Relaxed structures from a DFT study of these cases:
- the reaction Sn(SCH3)3* + F* → Sn vacancy + SnF(SCH3)3(g) at a top Sn atom (originally bonded to 6 F) on SnF4(001)
- the reaction Sn(SCH3)2* + F* + CH3SH(g) → Sn(SCH3)3* + HF(g) at a top Sn atom (originally bonded to 6 F) on SnF4(001)
- the etch reaction SnF4(s) + 3 CH3SH(g) → SnF(SCH3)3(g) + 3 HF(g) of bulk SnF4 (I4/mmm)
- the reaction Sn* + 4 F* + 3 CH3SH(g) → Sn vacancy + SnF(SCH3)3(g) + 3 HF(g) at a top Sn atom (originally bonded to 6 F) on SnF4(001)
- the reaction Sn* + 4 F* → Sn vacancy + SnF4(g) at a top Sn atom (originally bonded to 6 F) on SnF4(001)
- a top Sn atom (originally bonded to 6 F) carrying 2 SCH3 (the surface has 2 F fewer) on SnF4(001)
- a top Sn atom (originally bonded to 6 F) carrying 3 SCH3 (the surface has 3 F fewer) on SnF4(001)

They can include metastable forms and reference structures, such as a clean host or a free molecule. Learned potentials proposed many of the starting structures, and made any amorphous part.

A slab (3 C, 117 F, 9 H, 3 S and 30 Sn atoms), relaxed in r2SCAN+rVV10 with the first 40 atoms held:
162
Lattice="12.8433 0 0 0.0001 12.8432 0 0 0 30" pbc="T T F"
F 6.421 -0.001 6
F 2.568 1.284 6
F 11.558 2.568 6
F 7.705 3.852 6
F 3.853 5.136 6
F 0 6.421 6
F 8.99 7.705 6
F 5.137 8.99 6
F 1.284 10.274 6
F 10.274 11.558 6
Sn 6.421 -0.001 7.871
F 4.495 0.642 7.851
F 10.916 0.641 7.852
Sn 2.568 1.284 7.872
F 0.641 1.926 7.852
F 7.064 1.926 7.851
Sn 11.558 2.568 7.872
F 3.21 3.21 7.852
F 9.632 3.211 7.852
Sn 7.705 3.852 7.872
F 5.779 4.495 7.852
F 12.201 4.494 7.852
Sn 3.852 5.137 7.872
F 1.926 5.779 7.852
F 8.348 5.779 7.852
Sn -0.001 6.421 7.871
F 4.495 7.063 7.851
F 10.916 7.063 7.852
Sn 8.99 7.705 7.872
F 0.642 8.347 7.852
F 7.063 8.348 7.852
Sn 5.137 8.989 7.872
F 3.21 9.632 7.852
F 9.633 9.632 7.852
Sn 1.284 10.274 7.872
F 5.779 10.916 7.852
F 12.201 10.916 7.852
Sn 10.274 11.558 7.872
F 1.927 12.2 7.852
F 8.348 12.2 7.852
F 0.009 0.004 9.823
F 6.418 0.004 9.76
F 2.577 1.284 9.762
F 8.979 1.278 9.841
F 11.561 2.566 9.761
F 1.294 3.841 9.823
F 7.7 3.844 9.762
F 3.851 5.126 9.761
F 10.264 5.138 9.814
F 0 6.418 9.761
F 6.428 6.402 9.803
F 2.554 7.701 9.782
F 8.989 7.71 9.761
F 5.135 8.996 9.762
F 11.565 8.994 9.799
F 1.285 10.278 9.761
F 7.709 10.294 9.807
F 3.856 11.579 9.814
F 10.272 11.561 9.763
F 5.138 2.559 9.857
F 4.483 7.038 11.646
F 10.926 0.649 11.699
Sn 8.999 1.289 11.73
F 0.666 1.918 11.737
Sn 5.14 2.571 11.746
F 3.206 3.187 11.742
F 9.621 3.223 11.702
Sn 1.282 3.85 11.713
F 5.785 4.496 11.726
F 12.198 4.483 11.687
Sn 10.273 5.139 11.705
F 1.929 5.778 11.697
F 8.343 5.785 11.715
Sn 6.421 6.422 11.693
F 10.912 7.067 11.678
Sn 2.568 7.702 11.672
F 0.642 8.337 11.706
F 7.06 8.348 11.657
Sn 11.557 8.991 11.688
F 3.187 9.636 11.655
F 9.631 9.635 11.687
Sn 7.709 10.274 11.697
F 12.221 10.906 11.694
F 5.79 10.963 11.71
Sn 3.846 11.557 11.703
F 1.942 12.235 11.715
Sn 0 12.84 11.713
F 4.534 0.625 11.779
F 7.051 1.885 11.766
F 8.296 12.217 11.754
F 5.076 8.962 13.473
F 9.016 1.304 13.61
F 5.148 2.564 13.635
F 1.308 3.865 13.6
F 10.294 5.175 13.591
F 12.825 6.348 13.627
F 6.36 6.484 13.584
F 2.607 7.71 13.565
F 8.954 7.734 13.622
F 11.56 8.957 13.575
F 7.637 10.241 13.583
F 1.331 10.312 13.625
F 3.877 11.504 13.594
F 10.27 11.534 13.601
F 0.016 12.833 13.598
F 11.55 2.617 13.658
F 7.72 3.895 13.697
F 3.861 5.163 13.657
F 2.702 1.179 13.876
F 0.581 8.321 15.396
Sn 5.072 8.992 15.354
F 10.855 0.668 15.537
F 0.637 1.847 15.473
Sn 11.576 2.546 15.55
Sn 3.85 5.129 15.541
F 8.247 5.835 15.495
Sn 12.818 6.397 15.515
Sn 8.952 7.712 15.512
F 6.986 8.41 15.539
Sn 1.158 10.259 15.505
F 12.134 10.961 15.457
Sn 10.116 11.593 15.501
Sn 7.755 3.831 15.601
F 5.74 4.425 15.594
F 12.349 4.442 15.643
F 1.959 5.87 15.573
F 10.865 6.986 15.584
F 3.129 9.536 15.601
F 9.69 9.577 15.556
F 5.518 10.932 15.563
F 8.28 12.094 15.603
F 3.077 3.267 15.674
F 9.781 3.476 15.662
F 4.519 7.095 15.651
F 1.931 12.119 15.746
Sn 2.569 1.244 15.774
F 7.471 1.961 15.839
S 4.993 0.891 16.384
F 5.149 9.251 17.32
F 11.624 2.479 17.429
F 3.872 5.179 17.428
F 0.022 6.51 17.389
F 8.867 7.728 17.389
F 1.057 10.022 17.371
F 10.428 11.529 17.375
F 7.694 4.151 17.474
H 8.009 0.552 17.642
F 2.108 1.43 17.613
H 4.594 2.937 17.611
Sn 5.313 11.536 17.609
C 5.066 1.989 17.853
H 6.124 2.156 18.047
C 8.067 0.077 18.62
S 7.44 11.202 18.551
H 4.549 1.545 18.7
S 3.264 11.507 18.77
H 2.961 9.114 18.906
H 9.116 12.799 18.883
H 7.555 0.649 19.389
C 3.302 9.88 19.595
H 4.287 9.645 19.99
H 2.597 9.971 20.42

A molecule (3 C, 1 F, 9 H, 3 S and 1 Sn atoms), relaxed in r2SCAN+rVV10:
17
pbc="F F F"
Sn 0.125 -0.171 0.533
F -0.299 0.415 -1.272
S 0.212 1.862 1.77
C 1.216 2.826 0.58
H 1.264 3.835 0.984
H 2.224 2.423 0.503
H 0.741 2.849 -0.397
S 2.221 -1.275 0.279
C 1.797 -2.258 -1.207
H 1.47 -1.612 -2.017
H 2.715 -2.766 -1.496
H 1.034 -2.999 -0.98
S -1.694 -1.604 1.092
C -3.045 -0.525 0.491
H -2.903 -0.275 -0.558
H -3.118 0.38 1.09
H -3.959 -1.104 0.605

A molecule (3 C, 1 F, 9 H, 3 S and 1 Sn atoms), relaxed in r2SCAN+rVV10:
17
pbc="F F F"
Sn -0.033 0.587 0.816
F -0.551 0.001 2.584
S -1.878 0.261 -0.676
C -1.504 -1.407 -1.321
H -2.037 -1.494 -2.265
H -0.437 -1.527 -1.502
H -1.861 -2.171 -0.634
S 1.809 -0.871 0.343
C 1.213 -2.357 1.229
H 2.069 -3.027 1.287
H 0.412 -2.849 0.682
H 0.883 -2.103 2.232
S 0.425 2.912 1.055
C 0.377 3.415 -0.703
H 0.424 4.502 -0.695
H 1.235 3.028 -1.249
H -0.548 3.102 -1.181
